Relaxed crystal structures

In3W5O15 (P4/mbm), relaxed in r2SCAN:
{"group": "P4/mbm", "cell": {"a": 12.444, "c": 3.861}, "sites": [["In", "2a", 0, 0, 0], ["In", "4g", 0.1684, 0.6684, 0], ["W", "2c", 0, 0.5, 0.5], ["W", "8j", 0.0754, 0.2109, 0.5], ["O", "2d", 0, 0.5, 0], ["O", "8i", 0.0752, 0.2097, 0], ["O", "4h", 0.2939, 0.7939, 0.5], ["O", "8j", 0.3464, 0.0015, 0.5], ["O", "8j", 0.1444, 0.0702, 0.5]]}

Cs11In2O6 (P21/c), relaxed in r2SCAN:
{"group": "P2_1/c", "cell": {"a": 11.543, "b": 12.48, "c": 12.624, "beta": 113.25}, "sites": [["Cs", "2c", 0, 0.5, 0], ["Cs", "4e", -0.0013, 0.288, 0.2885], ["Cs", "4e", 0.2794, 0.2308, 0.1028], ["Cs", "4e", 0.2771, 0.7705, 0.0938], ["Cs", "4e", 0.2811, 0.0052, 0.3323], ["Cs", "4e", 0.2697, -0.0056, 0.8648], ["In", "4e", 0.0026, 0.0857, 0.0848], ["O", "4e", 0.1449, -0.0004, 0.0502], ["O", "4e", 0.0015, 0.2448, 0.0445], ["O", "4e", 0.0045, 0.0458, 0.2431]]}

NaIn2S3 (P-3m1), relaxed in r2SCAN:
{"group": "P-3m1", "cell": {"a": 3.878, "c": 9.84}, "sites": [["Na", "1a", 0, 0, 0], ["In", "2d", "1/3", "2/3", 0.6689], ["S", "2d", "1/3", "2/3", 0.1872], ["S", "1b", 0, 0, 0.5]]}

ZnIn5Sn2O12 (I212121), relaxed in r2SCAN:
{"group": "I2_12_12_1", "cell": {"a": 10.108, "b": 10.092, "c": 10.111}, "sites": [["Sn", "8d", 0.255, 0.2491, 0.2504], ["Zn", "4a", 0.4691, 0, 0.25], ["In", "4a", 0.966, 0, 0.25], ["In", "4b", 0.25, 0.4649, 0], ["In", "4b", 0.25, 0.9687, 0], ["In", "4c", 0, 0.25, 0.4689], ["In", "4c", 0, 0.25, 0.9619], ["O", "8d", 0.3851, 0.1574, 0.3816], ["O", "8d", 0.3823, 0.3879, 0.1609], ["O", "8d", 0.1596, 0.3805, 0.3854], ["O", "8d", 0.615, 0.8393, 0.6197], ["O", "8d", 0.6191, 0.6153, 0.8403], ["O", "8d", 0.8422, 0.619, 0.616]]}

In5SnO6(OH)6 (P1), relaxed in r2SCAN:
{"group": "P1", "cell": {"a": 6.265, "b": 5.688, "c": 7.756, "alpha": 76.85, "beta": 69.43, "gamma": 72.13}, "sites": [["Sn", "1a", -0.0003, -0.0124, 0.0022], ["In", "1a", 0.6749, 0.6738, 0.3253], ["In", "1a", 0.3287, 0.3207, 0.6611], ["In", "1a", 0.0042, 0.0077, 0.4997], ["In", "1a", 0.6577, 0.6895, 0.8365], ["In", "1a", 0.3265, 0.3216, 0.1675], ["O", "1a", 0.1496, 0.0327, 0.1951], ["O", "1a", 0.8336, 0.6982, 0.5314], ["O", "1a", 0.4999, 0.3725, 0.8558], ["O", "1a", 0.4916, 0.634, 0.141], ["O", "1a", 0.168, 0.3019, 0.4666], ["O", "1a", 0.8482, 0.9665, 0.802], ["O", "1a", 0.659, 0.0584, 0.1955], ["O", "1a", 0.3246, 0.7199, 0.5443], ["O", "1a", 0.9744, 0.3871, 0.8836], ["O", "1a", 0.6805, 0.2748, 0.4486], ["O", "1a", 0.3356, 0.9436, 0.8004], ["O", "1a", 0.0189, 0.613, 0.1165], ["H", "1a", 0.3545, 0.789, 0.164], ["H", "1a", 0.9693, 0.5398, 0.5081], ["H", "1a", 0.6361, 0.2195, 0.8367], ["H", "1a", 0.6715, 0.1937, 0.3478], ["H", "1a", 0.3329, 0.7996, 0.645], ["H", "1a", 0.9959, 0.4719, 0.9777]]}

In6SnO7(OH)7 (P1), relaxed in r2SCAN:
{"group": "P1", "cell": {"a": 6.261, "b": 7.768, "c": 12.528, "alpha": 94.47, "beta": 85.49, "gamma": 110.7}, "sites": [["Sn", "1a", 0.0001, -0.0005, 0], ["Sn", "1a", 0.7174, 0.6452, 0.43], ["In", "1a", 0.5936, 0.7175, 0.1428], ["In", "1a", 0.1472, 0.4372, 0.2931], ["In", "1a", 0.7161, 0.1445, 0.4302], ["In", "1a", 0.2832, 0.8521, 0.5626], ["In", "1a", 0.8513, 0.5652, 0.7164], ["In", "1a", 0.4185, 0.279, 0.858], ["In", "1a", 0.0028, 0.4988, -0.0057], ["In", "1a", 0.565, 0.1988, 0.1402], ["In", "1a", 0.1298, 0.921, 0.2827], ["In", "1a", 0.3015, 0.3665, 0.5694], ["In", "1a", 0.8535, 0.081, 0.7222], ["In", "1a", 0.422, 0.7933, 0.8595], ["O", "1a", 0.2287, 0.996, 0.1175], ["O", "1a", 0.8032, 0.7031, 0.2677], ["O", "1a", 0.3947, 0.4362, 0.4037], ["O", "1a", 0.9626, 0.1404, 0.5476], ["O", "1a", 0.5226, 0.8527, 0.6872], ["O", "1a", 0.1007, 0.5721, 0.8298], ["O", "1a", 0.6678, 0.277, 0.9738], ["O", "1a", 0.3343, 0.7179, 0.0308], ["O", "1a", 0.9027, 0.4302, 0.1682], ["O", "1a", 0.468, 0.1463, 0.3131], ["O", "1a", 0.0394, 0.8542, 0.4515], ["O", "1a", 0.63, 0.5817, 0.593], ["O", "1a", 0.1909, 0.3031, 0.7383], ["O", "1a", 0.763, -0.0016, 0.8855], ["O", "1a", 0.7555, 0.014, 0.1245], ["O", "1a", 0.3295, 0.7342, 0.2712], ["O", "1a", 0.8793, 0.4415, 0.4141], ["O", "1a", 0.4609, 0.1548, 0.5613], ["O", "1a", 0.0324, 0.8728, 0.6983], ["O", "1a", 0.5962, 0.5841, 0.8479], ["O", "1a", 0.1622, 0.2884, 0.9856], ["O", "1a", 0.9689, 0.135, 0.2983], ["O", "1a", 0.5537, 0.8472, 0.4439], ["O", "1a", 0.1063, 0.5545, 0.5836], ["O", "1a", 0.6742, 0.2719, 0.731], ["O", "1a", 0.245, 0.9878, 0.8771], ["O", "1a", 0.8414, 0.7098, 0.0148], ["O", "1a", 0.3981, 0.4152, 0.1567], ["H", "1a", 0.29, 0.8244, 0.0651], ["H", "1a", 0.8591, 0.5346, 0.2046], ["H", "1a", 0.4372, 0.2598, 0.3456], ["H", "1a", 0.9936, 0.0282, 0.5134], ["H", "1a", 0.569, 0.7475, 0.6524], ["H", "1a", 0.1543, 0.4163, 0.7757], ["H", "1a", 0.7076, 0.1675, 0.9389], ["H", "1a", 0.8841, 0.0929, 0.229], ["H", "1a", 0.4196, 0.7794, 0.3388], ["H", "1a", 0.013, 0.509, 0.5166], ["H", "1a", 0.5496, 0.1992, 0.6314], ["H", "1a", 0.1177, 0.9128, 0.7663], ["H", "1a", 0.6926, 0.6323, 0.9128], ["H", "1a", 0.3034, 0.3692, 0.0913]]}

In5ZrO6(OH)6 (P1), relaxed in r2SCAN:
{"group": "P1", "cell": {"a": 6.283, "b": 5.72, "c": 7.786, "alpha": 76.67, "beta": 69.51, "gamma": 72.17}, "sites": [["Zr", "1a", 0.0005, -0.0205, 0.0046], ["In", "1a", 0.6728, 0.6734, 0.3282], ["In", "1a", 0.3276, 0.3198, 0.6606], ["In", "1a", 0.0042, 0.0089, 0.4997], ["In", "1a", 0.6584, 0.6889, 0.8347], ["In", "1a", 0.3285, 0.3197, 0.1684], ["O", "1a", 0.1473, 0.0388, 0.1928], ["O", "1a", 0.8347, 0.699, 0.5318], ["O", "1a", 0.4978, 0.372, 0.8571], ["O", "1a", 0.494, 0.634, 0.1404], ["O", "1a", 0.1676, 0.3025, 0.465], ["O", "1a", 0.8493, 0.9643, 0.8028], ["O", "1a", 0.6593, 0.0604, 0.1932], ["O", "1a", 0.3223, 0.7212, 0.5439], ["O", "1a", 0.9722, 0.3876, 0.8841], ["O", "1a", 0.6806, 0.2728, 0.4501], ["O", "1a", 0.3355, 0.9409, 0.8014], ["O", "1a", 0.0236, 0.6167, 0.1167], ["H", "1a", 0.359, 0.7864, 0.1626], ["H", "1a", 0.9694, 0.5418, 0.5081], ["H", "1a", 0.633, 0.2211, 0.8383], ["H", "1a", 0.6711, 0.1945, 0.3496], ["H", "1a", 0.3322, 0.7985, 0.644], ["H", "1a", 0.9965, 0.4705, 0.9742]]}

InSb2O6 (P42/mnm), relaxed in PBEsol:
{"group": "P4_2/mnm", "cell": {"a": 4.84, "c": 9.79}, "sites": [["In", "2a", 0, 0, 0], ["Sb", "4e", 0, 0, 0.3326], ["O", "4f", 0.3155, 0.3155, 0], ["O", "8j", 0.3012, 0.3012, 0.3259]]}

In2Sb3O10 (P-421m), relaxed in PBEsol:
{"group": "P-42_1m", "cell": {"a": 4.816, "c": 16.258}, "sites": [["In", "2c", 0, 0.5, 0.8494], ["Sb", "2c", 0, 0.5, 0.0501], ["Sb", "2c", 0, 0.5, 0.2517], ["In", "2c", 0, 0.5, 0.4515], ["Sb", "2c", 0, 0.5, 0.6496], ["O", "4e", 0.316, 0.816, 0.8494], ["O", "4e", 0.3011, 0.8011, 0.0454], ["O", "4e", 0.3015, 0.8015, 0.2542], ["O", "4e", 0.3102, 0.8102, 0.442], ["O", "4e", 0.2998, 0.7998, 0.6569]]}
